Relaxed surfaces of CsCdAgTeSe (Pnma)

Miller indices refer to the conventional cell with roughly a = 10.5 Å, b = 4.6 Å, c = 11.9 Å. A slab's termination, or an adsorbate's site, needn't be the most stable one. Unless it was free, the lattice is the bulk crystal's, which may come from another functional.

A (100) slab (4 Ag, 4 Cd, 4 Cs, 4 Se and 4 Te atoms), relaxed in r2SCAN+rVV10 with the first 6 atoms held:
20
Lattice="4.7142 0 0 0 11.9816 0 0 0 27.1724" pbc="T T F"
Ag 1.179 11.471 11.875
Se 3.536 5.496 12.48
Cs 3.536 2.015 13.53
Cs 1.179 8.006 13.642
Se 1.179 11.487 14.692
Ag 3.536 5.48 15.298
Cs 3.536 4.088 8.224
Se 1.179 6.505 9.328
Te 1.179 2.025 10.292
Ag 3.536 0.52 10.411
Cd 3.536 7.413 10.385
Cd 1.179 4.695 11.375
Te 3.536 9.966 11.499
Te 1.179 3.975 15.673
Cd 3.536 10.686 15.798
Cd 1.179 1.422 16.787
Ag 1.179 6.511 16.761
Te 3.536 8.016 16.881
Se 3.536 0.514 17.845
Cs 1.179 10.079 18.948

A (100) slab (4 Ag, 4 Cd, 4 Cs, 4 Se and 4 Te atoms), relaxed in r2SCAN+rVV10:
20
Lattice="4.7142 0 0 0 11.9816 0 0 0 26.949" pbc="T T F"
Cs 1.179 10.112 8.384
Se 1.179 6.588 9.147
Te 1.179 1.939 10.111
Cd 3.536 7.217 10.273
Ag 3.536 0.611 10.42
Cd 1.179 4.624 11.017
Te 3.536 9.933 11.239
Ag 1.179 11.516 11.895
Se 3.536 5.378 12.303
Cs 1.179 7.992 13.401
Cs 3.536 2.001 13.548
Se 1.179 11.369 14.646
Ag 3.536 5.525 15.054
Te 1.179 3.942 15.71
Cd 3.536 10.615 15.932
Ag 1.179 6.601 16.529
Cd 1.179 1.226 16.676
Te 3.536 7.93 16.838
Se 3.536 0.598 17.802
Cs 3.536 4.121 18.565

A (010) slab (12 Ag, 12 Cd, 12 Cs, 12 Se and 12 Te atoms), relaxed in r2SCAN+rVV10:
60
Lattice="10.6807 0 0 0 11.9816 0 0 0 28.1655" pbc="T T F"
Cs 8.07 1.872 8.002
Cs 2.73 4.119 8.002
Te 4.845 7.802 8.014
Te 10.185 10.171 8.014
Se 4.016 0.542 8.194
Se 9.357 5.449 8.194
Ag 6.839 5.992 8.394
Ag 1.498 11.98 8.394
Cd 0.136 7.592 8.642
Cd 5.476 10.38 8.642
Te 0.455 1.998 10.309
Te 5.795 3.992 10.309
Ag 4.531 6.615 10.547
Ag 9.872 11.357 10.547
Cd 4.834 1.344 10.589
Cd 10.174 4.647 10.589
Se 1.596 6.512 10.622
Se 6.936 11.461 10.622
Cs 7.971 8.128 10.726
Cs 2.631 9.845 10.726
Ag 0.967 0.591 12.682
Ag 6.307 5.4 12.682
Cs 8.085 2.002 12.831
Cs 2.745 3.988 12.831
Se 3.763 0.485 12.915
Se 9.103 5.506 12.915
Cd 0.482 7.367 12.943
Cd 5.822 10.606 12.943
Te 4.916 7.926 13.024
Te 10.257 10.046 13.024
Te 0.424 1.936 15.142
Te 5.764 4.055 15.142
Cd 4.859 1.376 15.222
Cd 10.199 4.615 15.222
Se 1.577 6.476 15.251
Cs 7.936 7.993 15.334
Cs 2.596 9.979 15.334
Se 6.918 11.497 15.251
Ag 4.374 6.581 15.483
Ag 9.714 11.391 15.483
Cs 8.05 2.137 17.439
Cs 2.71 3.854 17.439
Se 3.745 0.521 17.544
Se 9.085 5.47 17.544
Ag 0.809 0.625 17.619
Ag 6.149 5.366 17.619
Cd 0.506 7.335 17.577
Cd 5.847 10.638 17.577
Te 4.885 7.989 17.856
Te 10.226 9.983 17.856
Cd 5.205 1.601 19.523
Cd 10.545 4.389 19.523
Ag 9.182 0.002 19.772
Ag 3.842 5.989 19.772
Se 1.324 6.532 19.972
Se 6.664 11.44 19.972
Te 0.495 1.811 20.151
Te 5.836 4.18 20.151
Cs 7.951 7.863 20.164
Cs 2.611 10.109 20.164

A (110) slab (12 Ag, 12 Cd, 12 Cs, 12 Se and 12 Te atoms), relaxed in r2SCAN+rVV10 with the first 24 atoms held:
60
Lattice="11.9816 0 0 0 11.6748 0 0 0 30.7005" pbc="T T F"
Se 6.486 9.768 12.747
Cs 2.015 2.868 13.216
Cs 9.967 8.807 13.171
Se 5.496 1.907 13.64
Ag 6.501 7.19 13.885
Te 9.998 0.894 14.087
Cd 1.356 6.763 14.073
Cd 7.347 0.026 14.471
Te 4.007 5.895 14.457
Ag 0.51 11.274 14.659
Se 11.487 4.882 14.904
Cs 8.006 3.922 15.328
Cs 3.976 9.657 15.373
Se 0.495 8.696 15.797
Ag 11.471 2.305 16.041
Cd 4.634 1.878 16.23
Te 7.974 7.683 16.244
Te 1.984 1.009 16.613
Cd 10.625 6.815 16.627
Ag 5.48 6.388 16.816
Se 6.486 11.671 17.06
Cs 2.015 4.771 17.529
Cs 9.967 10.711 17.484
Se 5.496 3.81 17.953
Cs 1.937 1.089 8.918
Cs 8.236 2.946 9.336
Te 10.075 10.793 9.305
Se 5.542 0.226 9.552
Te 4.054 4.486 9.617
Cd 1.466 4.892 10.343
Se 11.514 3.186 10.619
Ag 0.092 9.523 10.643
Cd 7.655 10.711 10.553
Cs 4.067 8.02 10.778
Ag 5.085 2.398 10.989
Ag 10.817 0.64 11.477
Se 0.483 6.999 11.537
Te 7.944 5.876 11.755
Cd 4.568 11.514 12.068
Te 1.883 10.906 12.24
Ag 5.403 4.846 12.275
Cd 10.523 4.983 12.336
Cd 1.459 8.595 18.364
Ag 6.578 8.733 18.426
Te 10.099 2.673 18.46
Cd 7.414 2.064 18.633
Te 4.038 7.702 18.946
Ag 1.164 1.263 19.224
Se 11.498 6.579 19.163
Ag 6.897 11.181 19.711
Cs 7.915 5.558 19.922
Cd 4.327 2.868 20.147
Ag 11.889 4.056 20.058
Se 0.467 10.393 20.081
Cd 10.516 8.687 20.358
Se 6.44 1.677 21.149
Te 7.928 9.093 21.083
Te 1.907 2.785 21.395
Cs 3.746 10.633 21.365
Cs 10.044 0.815 21.783

A (210) slab (12 Ag, 12 Cd, 12 Cs, 12 Se and 12 Te atoms), relaxed in r2SCAN+rVV10 with the first 24 atoms held:
60
Lattice="11.9816 0 0 0 14.2468 0 0 0 27.4807" pbc="T T F"
Ag 5.48 0.945 11.724
Ag 0.51 8.068 11.724
Ag 6.501 3.942 12.222
Ag 11.471 11.066 12.222
Cd 1.356 3.593 12.531
Cd 4.634 10.716 12.531
Cs 3.976 6.743 12.894
Cs 2.015 13.867 12.894
Te 4.007 2.881 13.159
Te 1.984 10.004 13.159
Se 0.495 5.956 13.589
Se 5.496 13.08 13.589
Se 11.487 2.051 13.892
Se 6.486 9.174 13.892
Te 7.974 5.126 14.321
Te 9.998 12.25 14.321
Cs 8.006 1.264 14.587
Cs 9.967 8.387 14.587
Cd 10.625 4.415 14.95
Cd 7.347 11.538 14.95
Ag 5.48 4.065 15.258
Ag 0.51 11.188 15.258
Ag 6.501 7.062 15.757
Ag 11.471 14.186 15.757
Cs 4.722 3.807 8.937
Cs 1.269 10.931 8.937
Te 3.986 0.318 9.112
Te 2.005 7.441 9.112
Cd 1.362 0.597 9.583
Cd 4.629 7.72 9.583
Ag 1.403 5.081 9.916
Ag 4.588 12.205 9.916
Se 0.283 2.908 10.091
Se 5.708 10.032 10.091
Se 6.536 6.258 10.482
Se 11.437 13.381 10.482
Te 7.838 2.004 10.638
Te 10.135 9.127 10.638
Cs 9.828 5.319 10.857
Cs 8.145 12.443 10.857
Cd 10.379 1.341 11.545
Cd 7.594 8.464 11.545
Cd 1.603 6.666 15.936
Cd 4.388 13.79 15.936
Cs 2.154 2.688 16.623
Cs 3.837 9.811 16.623
Te 4.144 6.003 16.842
Te 1.847 13.127 16.842
Se 5.446 1.749 16.998
Se 0.545 8.873 16.998
Se 11.699 5.099 17.39
Se 6.273 12.222 17.39
Ag 10.579 2.926 17.565
Ag 7.394 10.049 17.565
Cd 7.353 0.287 17.898
Cd 10.619 7.41 17.898
Te 9.977 0.566 18.369
Te 7.996 7.689 18.369
Cs 7.259 4.2 18.544
Cs 10.713 11.323 18.544

A (011) slab (12 Ag, 12 Cd, 12 Cs, 12 Se and 12 Te atoms), relaxed in r2SCAN+rVV10:
60
Lattice="10.6807 0 0 0 12.8757 0 0 0 30.2585" pbc="T T F"
Cs 8.044 3.239 8.188
Cs 7.978 9.677 8.188
Se 9.187 6.337 9.486
Se 6.834 12.775 9.486
Ag 9.367 0.258 9.956
Ag 6.654 6.696 9.956
Te 0.504 2.268 10.142
Te 4.836 8.706 10.142
Cd 5.121 1.53 10.639
Cd 0.219 7.968 10.639
Te 5.647 4.193 10.93
Te 10.374 10.631 10.93
Cd 10.238 4.622 11.341
Cd 5.783 11.059 11.341
Ag 0.932 0.186 11.993
Ag 4.408 6.624 11.993
Se 1.615 6.359 12.127
Se 3.726 12.797 12.127
Cs 8.069 1.501 12.773
Cs 7.952 7.939 12.773
Cs 2.715 3.25 13.262
Cs 2.625 9.688 13.262
Ag 6.311 4.643 13.652
Ag 9.71 11.081 13.652
Se 9.115 4.692 13.842
Se 6.906 11.13 13.842
Cd 0.481 6.41 14.573
Cd 4.859 12.847 14.573
Te 0.412 0.48 14.767
Te 4.929 6.918 14.767
Te 5.752 2.506 15.492
Te 10.269 8.944 15.492
Cd 10.2 3.014 15.686
Cd 5.821 9.452 15.686
Se 1.565 4.732 16.416
Se 3.775 11.17 16.416
Ag 4.37 4.78 16.607
Ag 0.97 11.218 16.607
Cs 7.965 6.174 16.997
Cs 8.056 12.612 16.997
Cs 2.729 1.485 17.486
Cs 2.611 7.923 17.486
Se 9.066 3.064 18.131
Se 6.955 9.502 18.131
Ag 6.273 2.8 18.265
Ag 9.749 9.238 18.265
Cd 0.443 4.802 18.918
Cd 4.897 11.24 18.918
Te 5.033 5.23 19.328
Te 0.307 11.668 19.328
Cd 10.461 1.456 19.62
Cd 5.56 7.894 19.62
Te 5.844 0.718 20.117
Te 10.177 7.156 20.117
Ag 4.027 2.727 20.302
Ag 1.314 9.165 20.302
Se 1.494 3.087 20.773
Se 3.847 9.525 20.773
Cs 2.637 6.185 22.071
Cs 2.703 12.623 22.071

A (201) slab (12 Ag, 12 Cd, 12 Cs, 12 Se and 12 Te atoms), relaxed in r2SCAN+rVV10 with the first 27 atoms held:
60
Lattice="4.7142 0 0 0 26.2358 0 0 0 30.883" pbc="T T F"
Ag 1.179 10.868 12.584
Te 3.536 9.318 12.725
Se 3.536 25.15 12.727
Cd 3.536 6.51 12.937
Cs 3.536 13.848 13.068
Ag 3.536 17.733 13.271
Te 3.536 20.588 13.549
Te 1.179 16.592 14.329
Ag 1.179 19.446 14.607
Cs 1.179 23.331 14.81
Cd 1.179 4.433 14.941
Te 1.179 1.626 15.153
Se 1.179 12.029 15.151
Ag 3.536 0.076 15.295
Se 3.536 5.657 15.569
Cs 1.179 8.422 15.609
Cd 1.179 14.557 16.275
Cd 3.536 11.679 16.481
Cs 3.536 17.814 17.147
Se 1.179 20.579 17.187
Ag 1.179 26.16 17.461
Se 3.536 14.207 17.605
Te 3.536 24.61 17.603
Cd 3.536 21.802 17.815
Cs 3.536 2.905 17.946
Ag 3.536 6.789 18.149
Te 3.536 9.644 18.427
Cs 3.536 24.83 8.219
Te 3.536 5.432 8.571
Ag 3.536 2.746 8.959
Te 1.179 1.236 9.372
Ag 1.179 4.38 9.547
Cs 1.179 8.147 9.753
Te 1.179 12.584 10.091
Se 1.179 22.934 10.231
Cd 1.179 15.365 10.486
Se 3.536 16.634 10.643
Cs 1.179 19.347 10.719
Ag 3.536 11.353 10.811
Cd 1.179 25.485 11.367
Cd 3.536 22.646 11.643
Cs 3.536 2.575 12.321
Se 1.179 5.323 12.341
Te 1.179 5.7 19.302
Ag 1.179 8.6 19.613
Cs 1.179 12.439 19.582
Te 1.179 16.881 19.89
Cd 1.179 19.673 19.884
Se 1.179 0.986 20.123
Se 3.536 20.945 20.401
Ag 3.536 15.571 20.509
Cs 1.179 23.619 20.514
Cd 3.536 1.269 21.278
Cd 1.179 3.722 21.294
Ag 1.179 14.916 21.966
Se 1.179 9.672 22.133
Cs 3.536 7.002 22.162
Cd 3.536 10.957 22.245
Se 3.536 3.454 22.663
Te 3.536 13.681 22.724

A (302) slab (16 Ag, 16 Cd, 16 Cs, 16 Se and 16 Te atoms), relaxed in r2SCAN+rVV10:
80
Lattice="4.7142 0 0 0 41.8132 0 0 0 27.7455" pbc="T T F"
Se 1.179 6.254 7.943
Te 3.536 30.341 8.524
Cs 1.179 2.699 8.726
Te 3.536 19.167 8.756
Cs 3.536 23.262 8.965
Se 3.536 41.79 9.034
Cd 1.179 40.514 9.136
Cd 1.179 8.538 9.176
Ag 3.536 27.707 9.24
Te 1.179 37.734 9.184
Cd 3.536 6.109 9.319
Se 1.179 15.229 9.364
Cs 1.179 33.194 9.394
Cs 3.536 12.518 9.501
Ag 1.179 20.176 9.521
Ag 1.179 29.367 9.563
Cd 3.536 16.587 9.746
Te 1.179 26.253 9.766
Ag 3.536 36.631 10.077
Se 3.536 8.935 10.295
Ag 3.536 1.33 11.398
Te 3.536 4.248 11.415
Se 1.179 22.045 11.499
Ag 1.179 36.348 11.832
Cd 1.179 14.646 11.962
Cs 3.536 39.432 12.038
Cd 1.179 24.758 12.112
Te 3.536 34.778 12.16
Se 1.179 30.772 12.258
Cs 1.179 18.526 12.405
Te 1.179 11.834 12.489
Cs 1.179 7.149 12.643
Se 3.536 15.89 12.563
Cs 3.536 28.097 12.606
Te 1.179 0.515 12.738
Ag 1.179 3.413 12.722
Cd 3.536 31.997 12.741
Ag 3.536 10.305 12.823
Cd 3.536 21.917 12.848
Se 3.536 24.582 13.52
Se 1.179 37.831 14.225
Ag 1.179 10.295 14.922
Cd 1.179 40.496 14.897
Ag 3.536 17.187 15.023
Te 3.536 20.086 15.007
Cd 1.179 30.417 15.005
Cs 3.536 13.452 15.103
Cs 1.179 34.317 15.139
Se 1.179 4.71 15.182
Cs 3.536 2.074 15.34
Te 3.536 8.766 15.256
Se 3.536 31.641 15.488
Te 1.179 27.635 15.586
Cd 3.536 37.655 15.634
Cs 1.179 22.981 15.708
Cd 3.536 5.954 15.783
Ag 3.536 26.066 15.913
Se 3.536 40.368 16.246
Te 1.179 16.352 16.331
Ag 1.179 19.27 16.347
Se 1.179 11.665 17.451
Ag 1.179 25.783 17.668
Cd 1.179 4.013 17.999
Te 3.536 36.161 17.98
Ag 3.536 0.424 18.224
Cs 1.179 8.082 18.244
Ag 3.536 33.047 18.183
Se 3.536 5.371 18.382
Cd 1.179 14.491 18.427
Cs 3.536 29.219 18.351
Ag 1.179 34.706 18.505
Cd 3.536 12.062 18.57
Cd 3.536 21.9 18.609
Te 3.536 24.679 18.562
Se 1.179 20.623 18.711
Cs 1.179 39.151 18.781
Te 1.179 1.433 18.99
Cs 3.536 17.901 19.02
Te 1.179 32.073 19.221
Se 3.536 14.346 19.802

A (111) slab (12 Ag, 12 Cd, 12 Cs, 12 Se and 12 Te atoms), relaxed in r2SCAN+rVV10 with the first 24 atoms held:
60
Lattice="11.6748 0 0 1.9035 12.7342 0 0 0 28.8916" pbc="T T F"
Cd 3.781 9.402 12.049
Te 2.798 3.63 12.248
Te 2.913 12.026 12.586
Cd 1.929 6.254 12.785
Cs 10.711 3.349 13.12
Cs 11.56 9.731 13.078
Ag 9.094 6.851 13.623
Cd 6.815 2.439 13.704
Se 8.696 0.416 13.858
Te 7.799 9.392 13.929
Ag 2.305 1.445 13.968
Se 3.81 7.714 14.193
Se 11.671 6.481 14.698
Ag 11.274 0.016 14.923
Se 4.882 1.045 15.034
Te 7.683 4.803 14.962
Cd 8.667 11.756 15.188
Ag 6.388 7.344 15.269
Cs 3.922 4.464 15.814
Cs 4.771 10.846 15.771
Cd 1.878 7.941 16.107
Te 0.894 2.169 16.306
Te 12.684 10.565 16.644
Cd 11.701 4.793 16.843
Te 4.532 5.068 7.729
Cs 0.869 4.837 8.819
Cs 1.942 11.238 8.914
Cd 4.167 7.32 9.109
Te 9.766 10.887 9.613
Se 10.546 1.828 9.763
Ag 4.387 3.676 10.002
Ag 11.046 8.535 9.992
Cd 8.793 3.77 10.15
Se 5.555 9.251 10.129
Se 1.874 7.883 10.629
Te 9.525 6.331 10.817
Se 6.706 2.462 11.013
Cd 8.664 0.376 11.107
Ag 8.191 9.029 11.065
Ag 1.101 1.72 11.16
Cs 6.615 12.352 11.49
Cs 5.973 6.032 11.874
Cs 9.509 8.163 17.018
Cs 8.867 1.843 17.402
Ag 2.706 12.474 17.732
Cd 4.914 1.085 17.785
Ag 7.29 5.166 17.827
Se 8.775 11.733 17.878
Te 5.956 7.864 18.074
Se 1.933 6.312 18.263
Cd 6.689 10.425 18.742
Se 9.927 4.943 18.763
Ag 4.436 5.66 18.899
Ag 11.095 10.519 18.89
Se 4.936 12.367 19.128
Te 5.716 3.307 19.278
Cd 11.315 6.875 19.782
Cs 1.865 2.956 19.978
Cs 2.938 9.358 20.073
Te 10.95 9.127 21.163

A (101) slab (16 Ag, 16 Cd, 16 Cs, 16 Se and 16 Te atoms), relaxed in r2SCAN+rVV10:
80
Lattice="9.4284 0 0 0 16.0511 0 0 0 33.0776" pbc="T T F"
Cs 8.175 11.38 9.093
Cs 3.577 11.573 9.133
Ag 8.331 14.945 9.237
Te 5.736 14.749 9.39
Te 1.516 14.955 9.382
Te 3.489 7.553 9.61
Te 8.285 7.553 9.677
Ag 1.181 1.515 9.764
Ag 5.874 8.599 10.208
Ag 1.188 8.769 10.268
Se 1.16 3.773 10.88
Se 5.878 3.791 11
Cd 3.595 5.201 11.065
Cd 8.167 5.182 11.086
Cs 3.804 1.021 11.834
Se 5.901 10.859 11.827
Se 1.174 11.024 11.769
Cs 8.013 1.114 11.923
Cd 5.917 13.61 11.892
Cd 1.2 13.81 11.968
Cd 3.532 11.123 13.184
Cd 8.262 11.116 13.205
Se 8.262 13.843 13.342
Cs 5.902 7.62 13.379
Cs 1.162 7.66 13.352
Se 3.563 13.838 13.383
Cd 1.184 3.635 13.619
Cd 5.87 3.734 13.689
Se 3.483 5.043 13.905
Se 8.286 5.017 13.923
Te 1.194 1.088 14.799
Te 5.884 1.2 14.984
Ag 8.243 15.755 15.376
Ag 3.547 15.749 15.491
Te 3.533 9.653 15.556
Te 8.257 9.673 15.602
Ag 3.515 6.766 16.044
Cs 1.214 12.797 15.963
Cs 5.872 12.805 15.962
Ag 8.264 6.761 16.056
Ag 1.199 9.285 17.033
Ag 5.878 9.29 17.021
Cs 8.271 3.246 17.115
Cs 3.501 3.254 17.115
Te 1.181 6.398 17.522
Te 5.885 6.379 17.476
Ag 1.167 0.302 17.587
Ag 5.9 0.296 17.702
Te 8.259 14.851 18.094
Te 3.521 14.964 18.279
Se 1.231 11.008 19.173
Se 5.857 11.034 19.155
Cd 8.272 12.317 19.388
Cd 3.53 12.416 19.459
Se 1.152 2.213 19.694
Se 5.88 2.208 19.735
Cs 3.552 8.391 19.726
Cs 8.24 8.431 19.698
Cd 1.182 4.928 19.894
Cd 5.881 4.935 19.873
Cd 3.514 2.241 21.11
Cd 8.226 2.441 21.186
Cs 6.129 14.937 21.154
Cs 0.91 15.03 21.243
Se 3.541 5.027 21.308
Se 8.242 5.192 21.25
Cd 1.119 10.85 22.013
Cd 5.975 10.869 21.992
Se 8.265 12.26 22.077
Se 3.554 12.278 22.198
Ag 3.526 7.282 22.809
Ag 8.269 7.452 22.87
Ag 3.533 14.536 23.314
Te 5.858 8.498 23.401
Te 1.225 8.498 23.468
Te 3.198 1.096 23.696
Te 8.406 1.302 23.688
Ag 5.811 1.106 23.841
Cs 1.137 4.479 23.945
Cs 5.968 4.671 23.985
